Relaxed structures: Fm-3m LiH(100) on P42/mnm TiO2(100)

8 cells of LiH(100) on 5 of TiO2(100), with [011] along [001]; the film is strained by +4.8% and +1.6% in the plane and −1.4% along its normal. The learned potential PET-MAD placed the film on the substrate, for up to three pairs of terminations. DFT then relaxed up to 6 Å on each side of the interface, with the rest of the substrate held and the rest of the film rigid, and the same atoms of each slab alone.

The interface (72 H, 72 Li, 80 O and 40 Ti atoms), relaxed in r2SCAN+rVV10:
264
Lattice="2.9574 0 0 0 22.9374 0 0 0 50.4" pbc="T T F"
O 2.956 1.715 7.359
O 2.956 6.302 7.359
O 2.956 10.89 7.359
O 2.956 15.477 7.359
O 2.956 20.065 7.359
Ti 1.475 2.211 8.334
Ti 1.475 6.799 8.334
Ti 1.475 11.386 8.334
Ti 1.475 15.973 8.334
Ti 1.475 20.561 8.334
O 0.003 3.413 9.115
O 0.003 8 9.115
O 0.003 12.588 9.115
O 0.003 17.175 9.115
O 0.003 21.763 9.115
O 1.48 1.005 9.702
O 1.48 5.592 9.702
O 1.48 10.18 9.702
O 1.48 14.767 9.702
O 1.48 19.355 9.702
Ti 2.948 4.555 10.575
Ti 2.948 9.142 10.575
Ti 2.948 13.73 10.575
Ti 2.948 18.317 10.575
Ti 2.948 22.905 10.575
O 1.478 3.74 11.47
O 1.478 8.327 11.47
O 1.478 12.915 11.47
O 1.478 17.502 11.47
O 1.478 22.09 11.47
O 0.001 1.45 11.984
O 0.001 6.037 11.984
O 0.001 10.625 11.984
O 0.001 15.212 11.984
O 0.001 19.8 11.984
Ti 1.479 2.294 12.889
Ti 1.479 6.881 12.889
Ti 1.479 11.469 12.889
Ti 1.479 16.056 12.889
Ti 1.479 20.644 12.889
O 0 3.192 13.787
O 0 7.779 13.787
O 0 12.367 13.787
O 0 16.954 13.787
O 0 21.542 13.787
O 1.479 0.898 14.285
O 1.479 5.485 14.285
O 1.479 10.073 14.285
O 1.479 14.66 14.285
O 1.479 19.248 14.285
Ti 0 0 15.183
Ti 0 4.588 15.183
Ti 0 9.175 15.183
Ti 0 13.762 15.183
Ti 0 18.35 15.183
O 1.479 3.689 16.081
O 1.479 8.277 16.081
O 1.479 12.865 16.081
O 1.479 17.452 16.081
O 1.479 22.039 16.081
O 0 1.396 16.578
O 0 5.983 16.578
O 0 10.571 16.578
O 0 15.158 16.578
O 0 19.746 16.578
Ti 1.479 2.294 17.476
Ti 1.479 6.881 17.476
Ti 1.479 11.469 17.476
Ti 1.479 16.056 17.476
Ti 1.479 20.644 17.476
O 0 3.192 18.374
O 0 7.779 18.374
O 0 12.367 18.374
O 0 16.954 18.374
O 0 21.542 18.374
O 1.479 0.898 18.872
O 1.479 5.485 18.872
O 1.479 10.073 18.872
O 1.479 14.66 18.872
O 1.479 19.248 18.872
Ti 0 0 19.77
Ti 0 4.588 19.77
Ti 0 9.175 19.77
Ti 0 13.762 19.77
Ti 0 18.35 19.77
O 1.479 12.902 20.649
O 1.479 22.061 20.645
O 1.479 3.74 20.671
O 1.479 8.285 20.682
O 1.479 17.455 20.665
O 0 1.425 21.195
O 0 6.022 21.231
O 0 10.588 21.183
O 0 15.183 21.186
O 0 19.744 21.18
Ti 1.479 2.26 22.127
Ti 1.479 6.855 22.079
Ti 1.48 11.524 22.071
Ti 1.479 16.015 22.056
Ti 1.479 20.675 22.064
O 0 12.477 22.908
O 0 17.049 22.949
O 0 21.621 22.897
O 0 3.293 22.952
O 0 7.897 22.983
O 1.479 1.013 23.536
O 1.479 10.289 23.546
O 1.479 14.814 23.494
O 1.479 19.436 23.547
O 1.479 5.688 23.579
Ti 0 18.311 24.25
Ti 0 9.178 24.257
Ti 0.001 4.562 24.381
Ti 0.001 13.782 24.414
Ti 0.001 22.878 24.42
O 1.479 3.785 25.225
O 1.479 8.664 25.334
O 1.479 13.055 25.306
O 1.479 17.749 25.292
O 1.479 22.125 25.305
H 0 1.21 25.689
H 0 15.113 25.651
H 0 5.717 26.078
Li 1.479 2.107 26.264
Li 1.479 16.089 26.351
Li 1.479 7.178 26.588
Li 1.48 21.023 26.822
Li 1.48 12.152 26.924
H 0.001 19.835 26.96
Li 1.48 4.298 27.119
H 0.001 10.974 27.053
Li 1.48 9.517 27.213
Li 1.48 18.346 27.186
H 0.001 3.081 27.307
H 0.001 8.199 27.435
H 0.001 17.033 27.354
H 1.48 21.509 28.839
H 1.48 12.791 28.853
Li 0.001 19.961 29.035
Li 0.001 0.024 29.136
Li 0.001 2.81 29.069
H 1.48 4.389 29.141
Li 0.001 11.235 29.083
Li 0.001 16.991 29.128
H 1.48 18.606 29.144
H 1.48 1.371 29.161
Li 0.001 8.351 29.217
H 1.48 9.896 29.183
Li 0.001 14.262 29.173
H 1.48 15.58 29.243
H 1.48 7.012 29.345
Li 0.001 5.711 29.36
Li 1.48 1.402 31.105
H 0.001 2.812 31.139
Li 1.48 9.925 31.128
H 0.001 11.404 31.094
Li 1.48 12.794 31.135
H 0.001 14.194 31.121
Li 1.48 15.689 31.139
H 0.001 17.125 31.149
Li 1.48 18.561 31.084
H 0.001 20.043 31.079
Li 1.48 21.437 31.112
H 0.001 22.851 31.087
Li 1.48 4.225 31.159
H 0.001 5.644 31.219
Li 1.48 7.102 31.216
H 0.001 8.531 31.201
H 1.48 1.358 33.119
Li 0.001 2.792 33.119
H 1.48 4.225 33.119
Li 0.001 5.659 33.119
H 1.48 7.092 33.119
Li 0.001 8.526 33.119
H 1.48 9.96 33.119
Li 0.001 11.393 33.119
H 1.48 12.827 33.119
Li 0.001 14.26 33.119
H 1.48 15.694 33.119
Li 0.001 17.128 33.119
H 1.48 18.561 33.119
Li 0.001 19.995 33.119
H 1.48 21.428 33.119
Li 0.001 22.862 33.119
Li 1.48 1.358 35.088
H 0.001 2.792 35.088
Li 1.48 4.225 35.088
H 0.001 5.659 35.088
Li 1.48 7.092 35.088
H 0.001 8.526 35.088
Li 1.48 9.96 35.088
H 0.001 11.393 35.088
Li 1.48 12.827 35.088
H 0.001 14.26 35.088
Li 1.48 15.694 35.088
H 0.001 17.128 35.088
Li 1.48 18.561 35.088
H 0.001 19.995 35.088
Li 1.48 21.428 35.088
H 0.001 22.862 35.088
H 1.48 1.358 37.057
Li 0.001 2.792 37.057
H 1.48 4.225 37.057
Li 0.001 5.659 37.057
H 1.48 7.092 37.057
Li 0.001 8.526 37.057
H 1.48 9.96 37.057
Li 0.001 11.393 37.057
H 1.48 12.827 37.057
Li 0.001 14.26 37.057
H 1.48 15.694 37.057
Li 0.001 17.128 37.057
H 1.48 18.561 37.057
Li 0.001 19.995 37.057
H 1.48 21.428 37.057
Li 0.001 22.862 37.057
Li 1.48 1.358 39.025
H 0.001 2.792 39.025
Li 1.48 4.225 39.025
H 0.001 5.659 39.025
Li 1.48 7.092 39.025
H 0.001 8.526 39.025
Li 1.48 9.96 39.025
H 0.001 11.393 39.025
Li 1.48 12.827 39.025
H 0.001 14.26 39.025
Li 1.48 15.694 39.025
H 0.001 17.128 39.025
Li 1.48 18.561 39.025
H 0.001 19.995 39.025
Li 1.48 21.428 39.025
H 0.001 22.862 39.025
H 1.48 1.358 40.978
Li 0.006 2.796 40.988
H 1.48 4.225 40.978
Li 0.006 5.663 40.988
H 1.48 7.093 40.978
Li 0.006 8.53 40.988
H 1.48 9.96 40.978
Li 0.006 11.398 40.988
H 1.48 12.827 40.978
Li 0.006 14.265 40.988
H 1.48 15.694 40.978
Li 0.006 17.132 40.988
H 1.48 18.561 40.978
Li 0.006 19.999 40.988
H 1.48 21.428 40.978
Li 0.006 22.866 40.988
Li 1.48 1.357 42.896
Li 1.48 4.224 42.896
Li 1.48 7.091 42.896
Li 1.48 9.958 42.896
Li 1.48 12.826 42.896
Li 1.48 15.693 42.896
Li 1.48 18.56 42.896
Li 1.48 21.427 42.896
H 0.002 2.792 42.963
H 0.002 5.659 42.963
H 0.002 8.526 42.963
H 0.002 11.393 42.963
H 0.002 14.261 42.963
H 0.002 17.128 42.963
H 0.002 19.995 42.963
H 0.002 22.862 42.963

The strained slab of Fm-3m LiH(100) alone (72 H and 72 Li atoms), relaxed in r2SCAN+rVV10:
144
Lattice="2.9574 0 0 0 22.9374 0 0 0 28.8" pbc="T T F"
H 0.006 0.367 6.509
H 0.006 3.234 6.509
H 0.006 6.101 6.509
H 0.006 8.968 6.509
H 0.006 11.835 6.509
H 0.006 14.702 6.509
H 0.006 17.57 6.509
H 0.006 20.437 6.509
Li 1.485 1.8 6.563
Li 1.485 4.667 6.563
Li 1.485 7.534 6.563
Li 1.485 10.401 6.563
Li 1.485 13.268 6.563
Li 1.485 16.136 6.563
Li 1.485 19.003 6.563
Li 1.485 21.87 6.563
Li 0.006 0.367 8.484
H 1.486 1.8 8.49
Li 0.006 3.234 8.484
H 1.486 4.668 8.49
Li 0.006 6.101 8.484
H 1.486 7.535 8.49
Li 0.006 8.968 8.484
H 1.486 10.402 8.49
Li 0.006 11.835 8.484
H 1.486 13.269 8.49
Li 0.006 14.703 8.484
H 1.486 16.136 8.49
Li 0.006 17.57 8.484
H 1.486 19.003 8.49
Li 0.006 20.437 8.484
H 1.486 21.871 8.49
H 0.008 0.367 10.452
Li 1.485 1.801 10.451
H 0.008 3.234 10.452
Li 1.485 4.668 10.451
H 0.008 6.101 10.452
Li 1.485 7.535 10.451
H 0.008 8.969 10.452
Li 1.485 10.402 10.451
H 0.008 11.836 10.452
Li 1.485 13.269 10.451
H 0.008 14.703 10.452
Li 1.485 16.136 10.451
H 0.008 17.57 10.452
Li 1.485 19.004 10.451
H 0.008 20.437 10.452
Li 1.485 21.871 10.451
Li 0.007 0.367 12.411
H 1.486 1.801 12.411
Li 0.007 3.234 12.411
H 1.486 4.668 12.411
Li 0.007 6.102 12.411
H 1.486 7.535 12.411
Li 0.007 8.969 12.411
H 1.486 10.402 12.411
Li 0.007 11.836 12.411
H 1.486 13.27 12.411
Li 0.007 14.703 12.411
H 1.486 16.137 12.411
Li 0.007 17.57 12.411
H 1.486 19.004 12.411
Li 0.007 20.437 12.411
H 1.486 21.871 12.411
H 0.007 0.367 14.38
Li 1.486 1.801 14.38
H 0.007 3.234 14.38
Li 1.486 4.668 14.38
H 0.007 6.102 14.38
Li 1.486 7.535 14.38
H 0.007 8.969 14.38
Li 1.486 10.402 14.38
H 0.007 11.836 14.38
Li 1.486 13.27 14.38
H 0.007 14.703 14.38
Li 1.486 16.137 14.38
H 0.007 17.57 14.38
Li 1.486 19.004 14.38
H 0.007 20.437 14.38
Li 1.486 21.871 14.38
Li 0.007 0.367 16.348
H 1.486 1.801 16.348
Li 0.007 3.234 16.348
H 1.486 4.668 16.348
Li 0.007 6.102 16.348
H 1.486 7.535 16.348
Li 0.007 8.969 16.348
H 1.486 10.402 16.348
Li 0.007 11.836 16.348
H 1.486 13.27 16.348
Li 0.007 14.703 16.348
H 1.486 16.137 16.348
Li 0.007 17.57 16.348
H 1.486 19.004 16.348
Li 0.007 20.437 16.348
H 1.486 21.871 16.348
H 0.007 0.367 18.317
Li 1.486 1.801 18.317
H 0.007 3.234 18.317
Li 1.486 4.668 18.317
H 0.007 6.102 18.317
Li 1.486 7.535 18.317
H 0.007 8.969 18.317
Li 1.486 10.402 18.317
H 0.007 11.836 18.317
Li 1.486 13.27 18.317
H 0.007 14.703 18.317
Li 1.486 16.137 18.317
H 0.007 17.57 18.317
Li 1.486 19.004 18.317
H 0.007 20.437 18.317
Li 1.486 21.871 18.317
Li 0.013 0.372 20.279
H 1.486 1.801 20.27
Li 0.013 3.239 20.279
H 1.486 4.668 20.27
Li 0.013 6.106 20.279
H 1.486 7.535 20.27
Li 0.013 8.973 20.279
H 1.486 10.402 20.27
Li 0.013 11.84 20.279
H 1.486 13.27 20.27
Li 0.013 14.707 20.279
H 1.486 16.137 20.27
Li 0.013 17.575 20.279
H 1.486 19.004 20.27
Li 0.013 20.442 20.279
H 1.486 21.871 20.27
Li 1.486 1.8 22.188
Li 1.486 4.667 22.188
Li 1.486 7.534 22.188
Li 1.486 10.401 22.188
Li 1.486 13.268 22.188
Li 1.486 16.136 22.188
Li 1.486 19.003 22.188
Li 1.486 21.87 22.188
H 0.008 0.368 22.255
H 0.008 3.235 22.255
H 0.008 6.102 22.255
H 0.008 8.969 22.255
H 0.008 11.836 22.255
H 0.008 14.703 22.255
H 0.008 17.571 22.255
H 0.008 20.438 22.255
